Relaxed structures from a DFT study of C substituting for Si at the (101) twin boundary in MnP-type NiSi

They can include metastable forms and reference structures, such as a clean host or a free molecule. Learned potentials proposed many of the starting structures, and made any amorphous part.

A periodic cell (CNi112Si111), relaxed in r2SCAN with the first 40 atoms held:
224
Lattice="6.6893 7.5588 0 -6.6893 7.5588 0 0 0 26.6576" pbc="T T T"
Si -4.18 5.128 0.208
Si 2.509 5.129 0.208
Si -0.836 4.463 0.3
Ni -2.244 6.385 0.345
Ni 0.572 6.385 0.345
Ni 4.445 6.385 0.345
Si -0.836 12.023 0.3
Ni 0.572 13.943 0.345
Ni -2.636 4.137 1.7
Ni 0.964 4.137 1.699
Ni -2.636 11.696 1.7
Ni 0.964 11.696 1.699
Si 0.841 1.821 1.822
Ni -4.182 7.773 1.778
Ni 2.507 7.773 1.778
Si -2.514 9.378 1.822
Si 0.841 9.38 1.822
Si 4.175 9.378 1.822
Ni -0.835 7.816 1.908
Ni 5.854 7.816 1.908
Ni -0.835 4.036 24.75
Ni -0.835 11.595 24.75
Si -2.514 5.599 24.836
Si 0.841 5.6 24.835
Si 4.175 5.599 24.836
Si 0.841 13.159 24.835
Ni 2.507 3.994 24.88
Ni 2.507 11.553 24.88
Ni -5.725 7.917 24.958
Ni -2.636 7.916 24.958
Ni 0.964 7.916 24.958
Ni 4.053 7.916 24.958
Ni -2.244 2.605 26.313
Ni 0.572 2.605 26.313
Ni -2.244 10.165 26.313
Ni 0.572 10.164 26.313
Si -0.836 8.243 26.357
Si 5.853 8.243 26.357
Si -4.18 8.908 26.449
Si 2.509 8.908 26.449
Si -2.505 6.304 2.585
Si 0.836 6.303 2.584
Si 4.185 6.304 2.586
Si 0.832 13.861 2.585
Si -0.833 4.369 3.19
Si -0.835 11.929 3.198
Si 2.509 4.406 3.317
Si 2.508 11.963 3.317
Si -4.18 8.865 3.828
Si 2.511 8.865 3.831
Si -0.837 1.305 3.882
Si -0.829 8.866 3.881
Ni -2.502 2.869 4.03
Ni 0.832 2.869 4.024
Ni -2.502 10.429 4.026
Ni 0.833 10.429 4.032
Ni -4.184 6.612 4.132
Ni -0.829 6.577 4.135
Ni 2.51 6.614 4.136
Ni -0.834 14.137 4.14
Ni -2.5 8.225 5.444
Ni -0.822 4.37 5.497
Ni 2.51 4.377 5.546
Ni -5.852 8.222 5.452
Ni 0.849 8.23 5.468
Ni 4.182 8.223 5.463
Ni -0.832 11.937 5.508
Ni 2.513 11.932 5.545
Si -2.497 5.952 5.665
Si 0.842 5.968 5.696
Si 4.187 5.959 5.69
Si 0.835 13.522 5.702
Si -2.491 2.868 6.301
Si 0.835 2.865 6.299
Si -2.502 10.43 6.297
Si 0.834 10.439 6.31
Si -0.825 0.937 7.041
Si -4.179 8.504 7
Si -0.827 8.518 7.029
Si 2.513 8.508 7.042
Si -4.165 5.423 7.641
Si -0.832 5.396 7.625
Si 2.507 5.416 7.66
Ni -2.483 6.994 7.745
Si -0.824 12.969 7.652
Ni -5.846 6.991 7.826
Ni 0.83 7.001 7.823
Ni 4.182 6.996 7.795
Ni -0.821 3.138 7.879
Ni 2.511 3.153 7.86
Ni -0.852 10.708 7.883
Ni 2.528 10.714 7.875
Ni -2.504 4.753 9.206
Ni 0.815 4.805 9.189
Ni 4.2 4.78 9.194
Ni -4.163 8.502 9.22
Ni 0.888 12.385 9.212
Ni -0.817 0.93 9.308
Ni -0.836 8.524 9.307
Ni 2.497 8.504 9.308
Si 0.847 10.087 9.44
Si 0.883 2.492 9.493
Si 4.197 10.05 9.514
Si -2.571 10.078 9.558
Si -2.53 6.99 9.95
Si 4.183 6.978 10.034
Si 0.799 7.012 10.141
Si -5.736 7.085 10.173
Si 2.493 5.059 10.728
Si -0.785 12.655 10.735
Si -4.147 5.071 10.789
Si -0.844 5.06 10.767
Ni 0.817 3.615 11.414
Ni 0.85 11.124 11.422
Si -0.756 1.982 11.499
Si 2.519 9.546 11.508
Si -0.88 9.632 11.458
Ni -2.484 11.278 11.503
Ni -2.479 3.567 11.57
Ni 2.599 7.225 11.626
Ni 5.775 7.225 11.622
Ni -1.054 7.272 11.64
Ni -3.869 7.233 11.716
Ni 2.264 4.94 12.971
Ni -0.566 4.994 13.014
Si -5.791 6.911 12.989
Si 0.81 6.89 13.014
Ni 2.224 12.495 13.021
Ni -0.513 12.561 12.998
Si 4.196 6.197 13.069
Si -2.521 6.047 13.2
C -2.649 8.067 13.246
Si -2.61 10.134 13.392
Si 4.196 9.942 13.537
Si 0.847 3.114 13.6
Ni -0.745 8.71 13.644
Si 0.791 10.626 13.618
Ni -0.513 1.183 13.663
Ni 2.225 8.729 13.666
Ni -4.461 8.751 13.696
Ni -0.947 3.396 15.027
Ni 2.643 3.408 15.032
Ni 2.607 10.935 15.029
Ni -1.021 10.957 14.998
Si 2.506 5.738 15.126
Ni -2.516 7.296 15.136
Ni 4.186 7.341 15.072
Si -4.208 5.691 15.197
Si -0.832 5.699 15.206
Ni -5.871 7.27 15.233
Ni 0.811 7.3 15.227
Si -0.871 13.272 15.163
Si -0.831 1.239 15.908
Si -4.209 8.799 15.931
Si -0.842 8.816 15.927
Si 2.496 8.79 15.909
Si 0.838 3.178 16.526
Si 0.804 10.737 16.51
Si -2.513 3.142 16.631
Si -2.521 10.688 16.647
Si 4.169 6.257 17.142
Si -2.515 6.227 17.184
Si 0.831 6.247 17.21
Si 0.819 13.797 17.222
Ni 2.501 4.689 17.348
Ni -0.829 4.669 17.368
Ni -0.856 12.239 17.354
Ni 2.487 12.225 17.361
Ni 0.822 0.967 17.476
Ni -2.518 8.492 17.467
Ni 0.829 8.531 17.465
Ni 4.176 8.499 17.454
Ni 0.829 3.184 18.833
Ni -4.187 6.893 18.79
Ni -0.845 6.891 18.795
Ni 2.507 6.902 18.779
Ni 5.835 6.897 18.788
Ni 0.82 10.742 18.823
Ni -2.517 3.187 18.865
Ni -2.517 10.745 18.874
Si -0.847 1.6 19.022
Si -4.19 9.161 19.011
Si -0.845 9.152 19.02
Si 2.499 9.167 19.004
Si -0.835 4.687 19.638
Si 2.503 4.699 19.619
Si -0.843 12.253 19.628
Si 2.494 12.251 19.629
Si -2.513 6.619 20.363
Si 0.832 6.625 20.358
Si 4.174 6.623 20.362
Si 0.822 14.184 20.358
Si 0.833 2.163 20.966
Si -2.512 9.714 20.976
Si 0.829 9.724 20.961
Si 4.177 9.716 20.975
Ni -4.187 8.13 21.115
Ni 2.502 8.136 21.112
Ni -2.52 4.421 21.201
Ni 0.844 4.424 21.201
Ni -0.839 8.133 21.154
Ni 5.85 8.136 21.155
Ni -2.52 11.981 21.202
Ni 0.831 11.982 21.199
Ni -0.839 2.788 22.518
Ni -0.84 10.346 22.517
Ni -4.184 10.381 22.524
Ni 2.501 10.383 22.522
Ni -5.864 6.64 22.63
Ni -2.508 6.636 22.63
Ni 0.828 6.64 22.629
Ni 4.181 6.64 22.63
Si -4.187 5.077 22.828
Si -0.838 5.075 22.77
Si 2.506 5.075 22.829
Si -0.842 12.634 22.772
Si -4.183 8.177 23.342
Si 2.506 8.179 23.341
Si -0.838 8.142 23.463
Si 5.851 8.144 23.464
Si 0.831 2.521 24.073
Si -2.507 10.08 24.074
Si 0.829 10.079 24.072
Si 4.181 10.081 24.072

A periodic cell (CNi112Si111), relaxed in r2SCAN with the first 40 atoms held:
224
Lattice="6.6893 7.5588 0 -6.6893 7.5588 0 0 0 26.6576" pbc="T T T"
Si -4.18 5.128 0.208
Si 2.509 5.129 0.208
Si -0.836 4.463 0.3
Ni -2.244 6.385 0.345
Ni 0.572 6.385 0.345
Ni 4.445 6.385 0.345
Si -0.836 12.023 0.3
Ni 0.572 13.943 0.345
Ni -2.636 4.137 1.7
Ni 0.964 4.137 1.699
Ni -2.636 11.696 1.7
Ni 0.964 11.696 1.699
Si 0.841 1.821 1.822
Ni -4.182 7.773 1.778
Ni 2.507 7.773 1.778
Si -2.514 9.378 1.822
Si 0.841 9.38 1.822
Si 4.175 9.378 1.822
Ni -0.835 7.816 1.908
Ni 5.854 7.816 1.908
Ni -0.835 4.036 24.75
Ni -0.835 11.595 24.75
Si -2.514 5.599 24.836
Si 0.841 5.6 24.835
Si 4.175 5.599 24.836
Si 0.841 13.159 24.835
Ni 2.507 3.994 24.88
Ni 2.507 11.553 24.88
Ni -5.725 7.917 24.958
Ni -2.636 7.916 24.958
Ni 0.964 7.916 24.958
Ni 4.053 7.916 24.958
Ni -2.244 2.605 26.313
Ni 0.572 2.605 26.313
Ni -2.244 10.165 26.313
Ni 0.572 10.164 26.313
Si -0.836 8.243 26.357
Si 5.853 8.243 26.357
Si -4.18 8.908 26.449
Si 2.509 8.908 26.449
Si -2.508 6.304 2.585
Si 0.831 6.302 2.585
Si 4.182 6.304 2.586
Si 0.827 13.861 2.584
Si -0.837 4.368 3.195
Si -0.838 11.929 3.197
Si 2.506 4.406 3.318
Si 2.505 11.963 3.313
Si -4.189 8.865 3.826
Si 2.507 8.864 3.826
Si -0.84 1.305 3.887
Si -0.839 8.864 3.884
Ni -2.508 2.868 4.03
Ni 0.827 2.869 4.031
Ni -2.508 10.428 4.026
Ni 0.827 10.428 4.025
Ni -4.19 6.612 4.13
Ni -0.836 6.576 4.138
Ni 2.505 6.613 4.134
Ni -0.84 14.137 4.142
Ni -2.528 8.224 5.444
Ni -0.837 4.373 5.504
Ni 2.506 4.377 5.547
Ni -5.853 8.229 5.467
Ni 0.848 8.222 5.452
Ni 4.17 8.223 5.462
Ni -0.836 11.934 5.506
Ni 2.496 11.927 5.539
Si -2.517 5.95 5.665
Si 0.836 5.964 5.7
Si 4.179 5.958 5.689
Si 0.829 13.526 5.697
Si -2.521 2.867 6.3
Si 0.832 2.879 6.309
Si -2.512 10.428 6.297
Si 0.831 10.423 6.299
Si -4.19 8.523 7.034
Si -0.837 8.496 6.995
Si 2.498 8.502 7.045
Si 5.849 8.501 7.037
Si -4.189 5.402 7.639
Si -0.854 5.415 7.627
Si -0.839 12.966 7.647
Si 2.492 5.417 7.663
Ni -2.535 6.994 7.745
Ni -5.853 6.999 7.823
Ni 0.824 6.991 7.825
Ni 4.178 6.995 7.794
Ni -0.858 3.152 7.87
Ni 2.52 3.152 7.887
Ni -0.844 10.707 7.855
Ni 2.491 10.7 7.884
Ni -2.508 4.753 9.205
Ni 0.782 4.825 9.211
Ni 4.164 4.779 9.194
Ni -0.853 8.501 9.22
Ni 0.854 12.362 9.19
Ni -0.824 0.944 9.308
Ni -4.181 8.523 9.306
Ni 2.49 8.489 9.307
Si 0.824 2.527 9.439
Si 4.165 10.05 9.513
Si 0.788 10.05 9.493
Si -2.447 10.076 9.559
Si -2.486 6.991 9.951
Si 4.178 6.977 10.033
Si -5.819 7.01 10.141
Si 0.718 7.084 10.172
Si 2.457 5.095 10.735
Si -0.822 12.618 10.729
Si -4.173 5.058 10.765
Si -0.868 5.071 10.79
Ni 0.821 3.564 11.422
Ni 0.853 11.175 11.414
Si -0.849 1.986 11.509
Si 2.425 9.542 11.498
Si -4.139 9.63 11.459
Ni -2.535 11.276 11.502
Ni -2.539 3.567 11.568
Ni 2.586 7.225 11.621
Ni 5.761 7.224 11.627
Ni -3.967 7.27 11.638
Ni -1.147 7.233 11.717
Ni -0.552 4.935 13.021
Ni 2.184 5.002 12.997
Si -5.828 6.889 13.014
Si 0.775 6.91 12.991
Ni -0.595 12.5 12.972
Ni 2.238 12.553 13.014
Si 4.163 6.199 13.071
Si -2.497 6.047 13.199
C -2.365 8.067 13.248
Si -2.406 10.132 13.391
Si 4.164 9.944 13.537
Si 0.882 3.065 13.617
Ni -4.271 8.708 13.644
Si 0.825 10.674 13.6
Ni -0.556 1.169 13.666
Ni 2.185 8.742 13.663
Ni -0.554 8.751 13.696
Ni -0.934 3.377 15.028
Ni 2.694 3.396 14.999
Ni -0.972 10.968 15.03
Ni 2.617 10.956 15.029
Ni -2.501 7.295 15.136
Ni 4.174 7.341 15.073
Si -0.839 13.297 15.126
Si -4.188 5.701 15.204
Si -0.811 5.69 15.198
Si 2.54 5.713 15.162
Ni -5.831 7.3 15.227
Ni 0.853 7.269 15.234
Si -0.824 1.232 15.908
Si -4.174 8.814 15.928
Si -0.806 8.8 15.93
Si 2.503 8.799 15.908
Si 0.868 3.177 16.51
Si 0.832 10.737 16.527
Si -2.502 3.143 16.631
Si -2.494 10.688 16.647
Si 4.193 6.257 17.143
Si -2.501 6.227 17.184
Si 0.854 6.238 17.222
Si 0.841 13.806 17.21
Ni -0.828 12.248 17.348
Ni -0.814 4.666 17.361
Ni 2.529 4.679 17.353
Ni 2.502 12.228 17.368
Ni 0.841 0.972 17.465
Ni -2.494 8.492 17.467
Ni 0.849 8.526 17.476
Ni 4.189 8.499 17.454
Ni 0.847 3.183 18.823
Ni -4.173 6.893 18.791
Ni -0.832 6.89 18.794
Ni 2.525 6.901 18.784
Ni 5.853 6.899 18.783
Ni 0.837 10.744 18.833
Ni -2.501 3.187 18.865
Ni -2.502 10.745 18.874
Si -0.829 1.601 19.018
Si -4.175 9.159 19.007
Si -0.829 9.153 19.025
Si 2.517 9.167 19.009
Si -0.822 4.686 19.634
Si 2.516 4.7 19.623
Si -0.83 12.253 19.624
Si 2.508 12.252 19.633
Si -5.856 6.625 20.358
Si -2.5 6.619 20.363
Si 0.843 6.625 20.357
Si 4.191 6.623 20.362
Si 0.843 2.164 20.962
Si -2.502 9.713 20.976
Si 0.839 9.722 20.965
Si 4.187 9.716 20.975
Ni -4.177 8.131 21.113
Ni 2.513 8.135 21.114
Ni -2.508 4.421 21.201
Ni 0.853 4.423 21.199
Ni -0.828 8.132 21.156
Ni 5.86 8.138 21.153
Ni -2.508 11.981 21.202
Ni 0.84 11.983 21.201
Ni -0.831 2.789 22.516
Ni -0.834 10.346 22.518
Ni -4.178 10.381 22.523
Ni 2.509 10.383 22.523
Ni -5.858 6.64 22.629
Ni -2.501 6.637 22.63
Ni 0.835 6.639 22.629
Ni 4.188 6.64 22.63
Si -4.18 5.077 22.827
Si -0.831 5.075 22.771
Si 2.513 5.076 22.828
Si -0.835 12.634 22.773
Si -4.18 8.176 23.341
Si 2.509 8.178 23.342
Si -0.835 8.143 23.465
Si 5.855 8.144 23.463
Si 0.835 2.521 24.072
Si -2.505 10.08 24.074
Si 0.833 10.08 24.073
Si 4.185 10.081 24.072

A periodic cell (CNi112Si111), relaxed in r2SCAN with the first 40 atoms held:
224
Lattice="6.6893 7.5588 0 -6.6893 7.5588 0 0 0 26.6576" pbc="T T T"
Si -4.18 5.128 0.208
Si 2.509 5.129 0.208
Si -0.836 4.463 0.3
Ni -2.244 6.385 0.345
Ni 0.572 6.385 0.345
Ni 4.445 6.385 0.345
Si -0.836 12.023 0.3
Ni 0.572 13.943 0.345
Ni -2.636 4.137 1.7
Ni 0.964 4.137 1.699
Ni -2.636 11.696 1.7
Ni 0.964 11.696 1.699
Si 0.841 1.821 1.822
Ni -4.182 7.773 1.778
Ni 2.507 7.773 1.778
Si -2.514 9.378 1.822
Si 0.841 9.38 1.822
Si 4.175 9.378 1.822
Ni -0.835 7.816 1.908
Ni 5.854 7.816 1.908
Ni -0.835 4.036 24.75
Ni -0.835 11.595 24.75
Si -2.514 5.599 24.836
Si 0.841 5.6 24.835
Si 4.175 5.599 24.836
Si 0.841 13.159 24.835
Ni 2.507 3.994 24.88
Ni 2.507 11.553 24.88
Ni -5.725 7.917 24.958
Ni -2.636 7.916 24.958
Ni 0.964 7.916 24.958
Ni 4.053 7.916 24.958
Ni -2.244 2.605 26.313
Ni 0.572 2.605 26.313
Ni -2.244 10.165 26.313
Ni 0.572 10.164 26.313
Si -0.836 8.243 26.357
Si 5.853 8.243 26.357
Si -4.18 8.908 26.449
Si 2.509 8.908 26.449
Si -2.506 6.306 2.588
Si 0.84 6.302 2.59
Si 4.183 6.3 2.585
Si 0.822 13.86 2.591
Si -0.833 4.37 3.194
Si -0.842 11.927 3.209
Si 2.513 4.402 3.328
Si 2.505 11.965 3.316
Si -4.184 8.858 3.837
Si 2.511 8.862 3.827
Si -0.842 1.303 3.883
Si -0.834 8.856 3.893
Ni -2.505 2.872 4.02
Ni 0.83 2.865 4.03
Ni -2.504 10.422 4.04
Ni 0.828 10.424 4.031
Ni -4.191 6.607 4.137
Ni -0.828 6.571 4.142
Ni 2.522 6.609 4.146
Ni -0.853 14.134 4.154
Ni -0.834 4.37 5.504
Ni -5.868 8.21 5.466
Ni -2.513 8.209 5.463
Ni 0.864 8.21 5.466
Ni 4.175 8.212 5.468
Ni -0.852 11.934 5.528
Ni 2.509 11.929 5.545
Ni 2.528 4.375 5.566
Si -2.506 5.95 5.682
Si 0.849 5.949 5.699
Si 0.823 13.509 5.7
Si 4.183 5.979 5.76
Si -2.506 2.849 6.291
Si 0.823 2.858 6.298
Si -2.507 10.403 6.318
Si 0.844 10.416 6.298
Si -4.198 8.48 7.032
Si -0.818 8.475 7.028
Si 2.531 8.483 7.056
Si 5.83 8.477 7.051
Si -4.191 5.415 7.646
Si -0.829 5.406 7.632
Si 2.532 5.389 7.69
Si -0.861 12.941 7.678
Ni -5.88 6.981 7.828
Ni -2.509 6.988 7.79
Ni 0.858 6.98 7.826
Ni -0.851 3.142 7.87
Ni 2.483 3.113 7.864
Ni -0.814 10.668 7.86
Ni 2.522 10.703 7.874
Ni 4.181 6.959 8.05
Ni -2.507 4.785 9.192
Ni 0.834 4.769 9.181
Ni -2.506 12.22 9.194
Ni 0.836 12.328 9.182
Ni -4.208 8.475 9.302
Ni -0.806 8.474 9.302
Ni 2.607 8.479 9.331
Ni 5.756 8.478 9.331
Si 0.803 2.465 9.439
Si 0.869 10.025 9.439
Si -2.508 10.014 9.476
Si 4.182 10.128 9.512
Si -2.508 6.978 10.031
C 4.181 7.308 9.975
Si -5.912 6.984 10.131
Si 0.894 6.983 10.131
Si 2.535 5.029 10.705
Si -4.202 5.069 10.735
Si -0.815 5.07 10.735
Si -0.862 12.59 10.707
Ni 0.839 3.54 11.403
Ni 0.831 11.099 11.404
Si -0.859 2.004 11.506
Ni 2.849 7.208 11.471
Ni 5.513 7.21 11.474
Si -4.184 9.531 11.488
Si -0.834 9.53 11.488
Si 2.529 9.563 11.506
Ni -2.508 11.124 11.534
Ni -2.509 3.638 11.562
Ni -4.107 7.216 11.612
Ni -0.91 7.216 11.613
Si -5.959 6.92 12.929
Si 0.943 6.919 12.93
Ni -0.533 4.993 12.974
Ni 2.251 4.958 12.953
Ni -0.578 12.517 12.954
Ni 2.204 12.552 12.974
Si -2.509 6.202 13.069
Si 4.18 6.197 13.127
Si -2.508 9.96 13.509
Si 4.181 10.023 13.525
Ni -0.602 1.179 13.64
Si 0.832 3.103 13.61
Ni -4.469 8.733 13.644
Ni -0.547 8.733 13.643
Ni 2.274 8.738 13.64
Si 0.841 10.662 13.611
Ni -0.962 3.438 15.011
Ni 2.64 3.41 15.007
Ni -0.967 10.969 15.006
Ni 2.634 10.996 15.012
Si 2.522 5.724 15.133
Si -4.179 5.752 15.138
Si -0.84 5.751 15.138
Ni -2.509 7.344 15.066
Ni 4.18 7.341 15.101
Si -0.852 13.282 15.135
Ni -5.879 7.293 15.181
Ni 0.86 7.293 15.181
Si -0.835 1.265 15.888
Si -4.193 8.799 15.885
Si -0.823 8.8 15.885
Si 2.508 8.823 15.888
Si 0.838 3.19 16.505
Si 0.833 10.749 16.505
Si -2.507 3.169 16.627
Si -2.507 10.708 16.625
Si -2.508 6.26 17.132
Si 0.843 6.265 17.178
Si 4.182 6.257 17.151
Si 0.83 13.824 17.178
Ni -0.825 4.702 17.339
Ni 2.504 4.692 17.34
Ni -0.83 12.25 17.34
Ni 2.499 12.261 17.339
Ni 0.829 0.985 17.446
Ni -2.507 8.507 17.439
Ni 0.841 8.544 17.446
Ni 4.183 8.515 17.443
Ni 0.834 3.196 18.816
Ni -4.179 6.909 18.767
Ni -0.839 6.906 18.771
Ni 2.512 6.909 18.771
Ni 5.849 6.906 18.775
Ni 0.834 10.755 18.816
Ni -2.509 3.199 18.856
Ni -2.509 10.753 18.855
Si -0.836 1.608 19.009
Si -4.184 9.172 18.991
Si -0.835 9.164 19.004
Si 2.506 9.174 18.996
Si -0.832 4.704 19.614
Si 2.506 4.707 19.611
Si -0.833 12.261 19.615
Si 2.505 12.268 19.61
Si -5.856 6.636 20.348
Si -2.506 6.631 20.348
Si 0.833 6.636 20.348
Si 4.183 6.63 20.352
Si 0.836 2.173 20.953
Si -2.507 9.723 20.965
Si 0.836 9.732 20.952
Si 4.182 9.725 20.966
Ni -4.181 8.141 21.104
Ni -0.834 8.143 21.144
Ni 2.509 8.142 21.105
Ni 5.855 8.143 21.145
Ni -2.514 4.43 21.19
Ni 0.842 4.432 21.188
Ni -2.514 11.987 21.19
Ni 0.842 11.991 21.188
Ni -0.836 2.792 22.513
Ni -4.182 10.385 22.518
Ni -0.836 10.35 22.512
Ni 2.506 10.386 22.519
Ni -5.86 6.642 22.623
Ni -2.504 6.641 22.621
Ni 0.83 6.642 22.623
Ni 4.185 6.641 22.624
Si -4.182 5.079 22.824
Si -0.837 5.077 22.768
Si 2.507 5.078 22.824
Si -0.837 12.635 22.768
Si -4.182 8.178 23.336
Si 2.507 8.179 23.337
Si -0.836 8.144 23.456
Si 5.853 8.145 23.457
Si 0.832 2.522 24.07
Si -2.506 10.081 24.07
Si 0.831 10.08 24.07
Si 4.184 10.082 24.07

A periodic cell (CNi112Si111), relaxed in r2SCAN with the first 40 atoms held:
224
Lattice="6.6893 7.5588 0 -6.6893 7.5588 0 0 0 26.6576" pbc="T T T"
Si -4.18 5.128 0.208
Si 2.509 5.129 0.208
Si -0.836 4.463 0.3
Ni -2.244 6.385 0.345
Ni 0.572 6.385 0.345
Ni 4.445 6.385 0.345
Si -0.836 12.023 0.3
Ni 0.572 13.943 0.345
Ni -2.636 4.137 1.7
Ni 0.964 4.137 1.699
Ni -2.636 11.696 1.7
Ni 0.964 11.696 1.699
Si 0.841 1.821 1.822
Ni -4.182 7.773 1.778
Ni 2.507 7.773 1.778
Si -2.514 9.378 1.822
Si 0.841 9.38 1.822
Si 4.175 9.378 1.822
Ni -0.835 7.816 1.908
Ni 5.854 7.816 1.908
Ni -0.835 4.036 24.75
Ni -0.835 11.595 24.75
Si -2.514 5.599 24.836
Si 0.841 5.6 24.835
Si 4.175 5.599 24.836
Si 0.841 13.159 24.835
Ni 2.507 3.994 24.88
Ni 2.507 11.553 24.88
Ni -5.725 7.917 24.958
Ni -2.636 7.916 24.958
Ni 0.964 7.916 24.958
Ni 4.053 7.916 24.958
Ni -2.244 2.605 26.313
Ni 0.572 2.605 26.313
Ni -2.244 10.165 26.313
Ni 0.572 10.164 26.313
Si -0.836 8.243 26.357
Si 5.853 8.243 26.357
Si -4.18 8.908 26.449
Si 2.509 8.908 26.449
Si -2.509 6.304 2.583
Si 0.832 6.305 2.583
Si 4.185 6.304 2.584
Si 0.831 13.861 2.588
Si -0.837 4.371 3.188
Si -0.839 11.929 3.199
Si 2.508 4.407 3.31
Si 2.509 11.964 3.319
Si -4.185 8.86 3.83
Si 2.51 8.868 3.825
Si -0.835 1.301 3.886
Si -0.841 8.867 3.88
Ni -2.5 2.868 4.023
Ni 0.83 2.865 4.024
Ni -2.51 10.427 4.024
Ni 0.829 10.431 4.025
Ni -4.182 6.61 4.139
Ni -0.841 6.579 4.135
Ni 2.51 6.615 4.129
Ni -0.839 14.133 4.145
Ni 0.842 8.227 5.447
Ni -0.833 4.368 5.492
Ni 2.506 4.367 5.534
Ni -5.849 8.211 5.464
Ni -2.517 8.22 5.456
Ni 4.176 8.22 5.457
Ni -0.846 11.939 5.511
Ni 2.518 11.94 5.55
Si -2.498 5.963 5.699
Si 0.835 5.955 5.665
Si 4.173 5.963 5.699
Si 0.835 13.511 5.7
Si -2.495 2.865 6.293
Si 0.831 2.851 6.291
Si -2.52 10.423 6.293
Si 0.832 10.437 6.292
Si -4.175 8.483 7.045
Si -0.839 8.507 7.01
Si 2.509 8.513 7.016
Si 5.845 8.478 7.041
Si -0.826 5.387 7.622
Si 2.492 5.394 7.636
Si -4.159 5.426 7.669
Si -0.863 12.979 7.657
Ni -5.856 6.987 7.814
Ni -2.478 6.99 7.832
Ni 0.832 6.993 7.761
Ni 4.146 6.991 7.833
Ni -0.825 3.128 7.865
Ni 2.493 3.131 7.868
Ni -0.847 10.716 7.853
Ni 2.515 10.718 7.858
Ni 0.833 4.742 9.187
Ni -2.456 4.803 9.211
Ni 4.129 4.804 9.211
Ni 0.834 12.359 9.181
Ni -4.155 8.478 9.31
Ni -0.821 8.505 9.28
Ni 2.488 8.506 9.281
Ni 5.825 8.477 9.31
Si -2.51 10.06 9.433
Si 0.833 10.084 9.44
Si 4.179 10.059 9.434
Si 0.834 2.461 9.481
Si 0.832 6.934 9.972
Si -5.856 6.995 10.084
Si -2.392 7.013 10.157
Si 4.061 7.015 10.157
Si -4.155 5.104 10.721
Si -0.865 12.665 10.721
Si -0.802 5.084 10.823
Si 2.473 5.083 10.823
Ni -2.535 3.551 11.4
Ni -2.486 11.11 11.4
Ni 0.831 11.192 11.415
Si -0.854 1.981 11.522
Ni 0.833 3.564 11.465
Si -4.17 9.54 11.523
Si -0.807 9.577 11.468
Si 2.472 9.579 11.469
Ni -4.164 7.229 11.611
Ni 5.83 7.231 11.612
Ni -0.509 7.255 11.748
Ni 2.175 7.256 11.746
Ni -1.081 4.818 13.023
Ni 2.751 4.818 13.024
Ni -4.08 4.958 12.975
Si -2.419 6.776 13.042
Si 4.083 6.779 13.042
Ni -0.94 12.519 12.975
Si -5.856 6.674 13.095
C 0.834 7.69 13.15
Si 0.836 2.834 13.542
Si -2.518 2.954 13.55
Si -2.501 10.513 13.549
Si 0.836 10.714 13.552
Ni -0.907 1.153 13.679
Ni -4.11 8.711 13.679
Ni -0.75 8.755 13.659
Ni 2.422 8.753 13.659
Ni 0.834 7.336 15.034
Ni -0.805 3.396 15.065
Ni 2.476 3.396 15.066
Si -0.805 5.712 15.121
Si 2.472 5.714 15.121
Si -4.167 5.772 15.142
Ni -0.84 11.015 15.056
Ni 2.509 11.014 15.057
Si -0.855 13.33 15.143
Ni -5.855 7.338 15.208
Ni -2.467 7.345 15.202
Ni 4.138 7.345 15.202
Si -0.848 1.245 15.927
Si -4.169 8.803 15.928
Si 2.503 8.85 15.92
Si -0.831 8.851 15.919
Si 0.835 3.144 16.615
Si -2.496 3.176 16.595
Si -2.521 10.735 16.595
Si 0.834 10.745 16.595
Si 0.835 6.267 17.121
Si -2.483 6.25 17.173
Si 4.155 6.25 17.174
Si 0.835 13.799 17.188
Ni -0.82 4.688 17.36
Ni 2.491 4.689 17.36
Ni 0.834 8.516 17.445
Ni -0.852 12.255 17.364
Ni 2.524 12.256 17.363
Ni 0.835 0.95 17.482
Ni -2.491 8.525 17.478
Ni 4.167 8.525 17.478
Ni -4.169 6.898 18.785
Ni -0.822 6.9 18.787
Ni 2.491 6.904 18.783
Ni 5.84 6.895 18.789
Ni -2.508 3.189 18.859
Ni 0.834 3.18 18.868
Ni -2.512 10.748 18.859
Ni 0.833 10.756 18.856
Si -0.842 1.594 19.025
Si -4.178 9.16 19.012
Si -0.829 9.161 19.024
Si 2.497 9.169 19.01
Si -0.83 4.695 19.63
Si 2.502 4.702 19.625
Si -0.842 12.256 19.631
Si 2.513 12.262 19.627
Si -5.857 6.631 20.352
Si -2.495 6.629 20.357
Si 0.832 6.623 20.365
Si 4.172 6.629 20.357
Si 0.836 2.155 20.977
Si -2.509 9.72 20.975
Si 0.835 9.727 20.97
Si 4.184 9.72 20.975
Ni -4.178 8.13 21.116
Ni 2.505 8.138 21.117
Ni -2.51 4.425 21.2
Ni 0.842 4.421 21.207
Ni -0.832 8.139 21.159
Ni 5.851 8.132 21.158
Ni -2.519 11.985 21.2
Ni 0.841 11.99 21.2
Ni -0.837 2.787 22.521
Ni -0.838 10.349 22.519
Ni -4.182 10.382 22.527
Ni 2.508 10.385 22.524
Ni -5.859 6.639 22.627
Ni -2.503 6.639 22.629
Ni 0.83 6.64 22.633
Ni 4.182 6.639 22.629
Si -4.181 5.078 22.827
Si -0.837 5.075 22.773
Si 2.507 5.076 22.83
Si -0.839 12.636 22.771
Si -4.181 8.176 23.342
Si 2.508 8.18 23.343
Si -0.836 8.144 23.465
Si 5.852 8.142 23.465
Si 0.832 2.52 24.074
Si -2.507 10.08 24.074
Si 0.832 10.081 24.073
Si 4.183 10.081 24.073
